Relaxed point defects in Pb2SnCa3Te6 (C2/m)

Each is one defect in a periodic cell, named by the atoms that it adds and removes. Nearby atoms may have rearranged, and its site needn't be the most stable one. Unless it was free, the lattice is the bulk crystal's, which may come from another functional.

One interstitial H atom (Ca12HPb8Sn4Te24, charge +1), loosely relaxed in r2SCAN+rVV10:
49
Lattice="-6.5279 -6.7844 7.456 -6.5279 6.7844 7.456 -9.1377 -6.7844 -7.4543" pbc="T T T"
H -8.412 -5.855 -4.076
Ca -10.605 -6.826 -3.685
Ca -6.421 -4.4 -3.701
Te -9.109 -4.579 -1.975
Te -13.158 -6.786 -1.89
Te -13.05 -2.234 -1.912
Te -5.185 -2.188 -1.895
Pb -11.753 -9.026 -0.015
Sn -15.689 -6.792 0.034
Pb -11.77 -4.523 -0.008
Pb -7.805 -2.261 0.023
Te -14.379 -8.999 1.901
Te -10.41 -6.771 1.879
Te -6.547 -4.557 1.883
Te -14.369 -4.532 1.881
Te -10.463 -2.218 1.878
Te -2.646 -2.245 1.875
Te -6.509 -0.003 1.884
Te -14.337 0.049 1.969
Ca -16.994 -9.071 3.706
Ca -13.035 -6.769 3.698
Ca -16.98 -4.499 3.7
Ca -9.141 -4.5 3.698
Ca -13.03 -2.31 3.744
Ca -5.24 -2.285 3.704
Ca -9.153 0.005 3.695
Ca -5.224 2.287 3.701
Te -15.727 -6.788 5.545
Te -7.871 -6.766 5.545
Te -11.723 -4.557 5.535
Te -19.568 -4.547 5.535
Te -15.657 -2.235 5.514
Te -7.828 -2.22 5.529
Te -11.793 0.001 5.522
Te -7.823 2.249 5.528
Sn -18.117 -6.745 7.332
Pb -14.329 -4.494 7.449
Pb -6.562 -4.455 7.39
Pb -10.452 -2.242 7.447
Sn -14.376 -0.011 7.423
Pb -10.477 2.237 7.45
Pb -6.631 4.439 7.351
Sn -10.432 -6.76 7.455
Te -16.964 -4.532 9.33
Te -9.151 -4.55 9.349
Te -13.072 -2.217 9.338
Te -9.122 0.006 9.36
Ca -15.66 -2.245 11.159
Ca -11.754 0.004 11.178

One interstitial H atom (Ca12HPb8Sn4Te24, charge -1), loosely relaxed in r2SCAN+rVV10:
49
Lattice="-6.5279 -6.7844 7.456 -6.5279 6.7844 7.456 -9.1377 -6.7844 -7.4543" pbc="T T T"
Ca -6.429 -4.686 -3.843
Ca -10.545 -6.786 -3.685
Te -9.078 -4.582 -1.96
Te -5.17 -2.287 -1.961
Te -13.159 -6.79 -1.925
Te -13.053 -2.28 -1.899
Pb -11.752 -9.021 -0.072
Pb -11.752 -4.549 -0.074
Pb -7.769 -2.265 -0.097
Sn -15.673 -6.784 0.015
Sn -3.955 0 0.016
Sn -7.867 -6.785 0.051
Sn -11.751 0.002 0.72
Te -14.343 -9.045 1.919
Te -10.431 -6.783 1.929
Te -6.513 -4.576 1.914
Te -14.343 -4.519 1.921
Te -10.29 -2.461 1.85
Te -2.65 -2.235 1.914
Te -14.645 0.002 1.85
Te -6.532 0 1.892
H -11.78 0.002 2.689
Ca -12.962 -2.1 3.614
Ca -9.335 0 3.635
Ca -13.062 -6.787 3.743
Ca -5.248 -2.296 3.719
Ca -5.248 2.292 3.719
Ca -16.963 -9.057 3.768
Ca -9.076 -4.578 3.759
Ca -16.963 -4.512 3.768
Te -11.696 -4.506 5.493
Te -15.607 -2.215 5.497
Te -7.867 -2.166 5.5
Te -7.866 2.16 5.5
Te -15.657 -6.787 5.554
Te -7.834 -6.785 5.584
Te -19.578 -4.509 5.555
Te -11.815 -0.002 5.68
Pb -14.296 -4.521 7.361
Pb -6.532 -4.446 7.394
Pb -6.534 4.447 7.395
Pb -10.429 -2.271 7.481
Pb -10.427 2.271 7.48
Te -16.813 -4.315 9.308
Te -9.175 -4.544 9.368
Te -13.044 -2.2 9.372
Te -9.082 0.004 9.388
Ca -15.603 -2.205 11.22
Ca -11.7 -0.001 11.236

One interstitial H atom (Ca24HPb16Sn8Te48, atomic moments summing to 0.5 μB), relaxed in r2SCAN+rVV10:
97
Lattice="15.6657 0 -0.0017 7.8328 13.5689 -0.0008 -5.223 0 14.9111" pbc="T T T"
Te 5.221 2.179 1.828
Te 16.88 4.56 1.821
Te 5.279 6.829 1.833
Te 1.35 0.032 1.899
Te 13.017 2.233 1.881
Te 9.081 4.553 1.898
Te 13.068 6.788 1.884
Te 9.124 9.03 1.883
Te 16.966 8.989 1.896
Te 13.039 11.324 1.881
Te 20.872 11.348 1.882
Te 17.009 13.559 1.886
H 3.859 4.49 3.359
Ca 14.368 0.015 3.702
Ca 10.425 2.281 3.703
Ca 2.663 2.389 3.674
Ca 6.398 4.506 3.671
Ca 14.342 4.509 3.7
Ca 2.669 6.677 3.668
Ca 10.427 6.785 3.705
Ca 14.368 9.048 3.702
Ca 6.53 9.071 3.703
Ca 10.45 11.308 3.703
Ca 18.284 11.276 3.703
Ca 14.365 13.558 3.7
Te 3.886 0.034 5.515
Te 11.718 0.003 5.522
Te 7.825 2.244 5.515
Te 0.043 2.254 5.517
Te 11.759 4.552 5.525
Te 7.774 6.773 5.519
Te 15.653 6.769 5.515
Te 3.938 8.987 5.52
Te 11.771 9.018 5.524
Te 7.858 11.344 5.522
Te 15.692 11.329 5.522
Te 3.952 4.583 5.695
Sn 1.307 0.009 7.425
Sn 9.135 0.008 7.419
Pb 13.06 2.255 7.422
Pb 9.125 4.532 7.423
Sn 13.058 6.786 7.424
Pb 9.138 9.031 7.417
Pb 16.974 9.03 7.422
Pb 5.215 11.314 7.417
Pb 13.048 11.322 7.416
Pb 5.245 2.213 7.485
Pb 1.249 4.535 7.489
Sn 5.245 6.829 7.494
Te -1.277 0.003 9.333
Te 10.424 2.237 9.329
Te 10.474 6.783 9.333
Te 6.51 9.031 9.347
Te 14.336 9.019 9.328
Te 10.423 11.334 9.325
Te 18.254 11.341 9.323
Te 2.581 2.229 9.355
Te 6.517 4.555 9.36
Te 14.322 4.552 9.358
Te 2.629 6.798 9.365
Te 14.397 13.557 9.351
Ca 11.748 0.002 11.149
Ca -0.006 2.27 11.175
Ca 7.841 2.277 11.162
Ca 3.912 4.509 11.165
Ca 11.728 4.507 11.171
Ca 7.841 6.789 11.162
Ca 15.658 6.797 11.175
Ca 3.908 9.072 11.162
Ca 11.747 9.059 11.15
Ca 7.84 11.31 11.157
Ca 15.671 11.276 11.156
Ca 11.743 13.564 11.159
Te -2.598 2.232 12.988
Te 5.249 2.232 12.973
Te 1.321 4.554 12.99
Te 9.142 4.554 12.986
Te 5.196 6.789 12.973
Te 13.016 6.784 12.985
Te 1.332 9.029 12.988
Te 9.157 9.032 12.969
Te 5.241 11.334 12.969
Te 13.073 11.339 12.967
Te 9.112 13.561 12.983
Te 16.936 13.557 12.968
Sn 6.523 -0.001 14.887
Pb 2.627 2.249 14.878
Pb 10.42 2.24 14.875
Pb -1.311 4.529 14.897
Pb 6.502 4.533 14.895
Sn 2.627 6.793 14.88
Sn 10.42 6.798 14.877
Pb 6.525 9.04 14.884
Pb 14.353 9.059 14.875
Pb 2.62 11.333 14.897
Pb 10.454 11.301 14.896
Sn 6.522 13.55 14.878
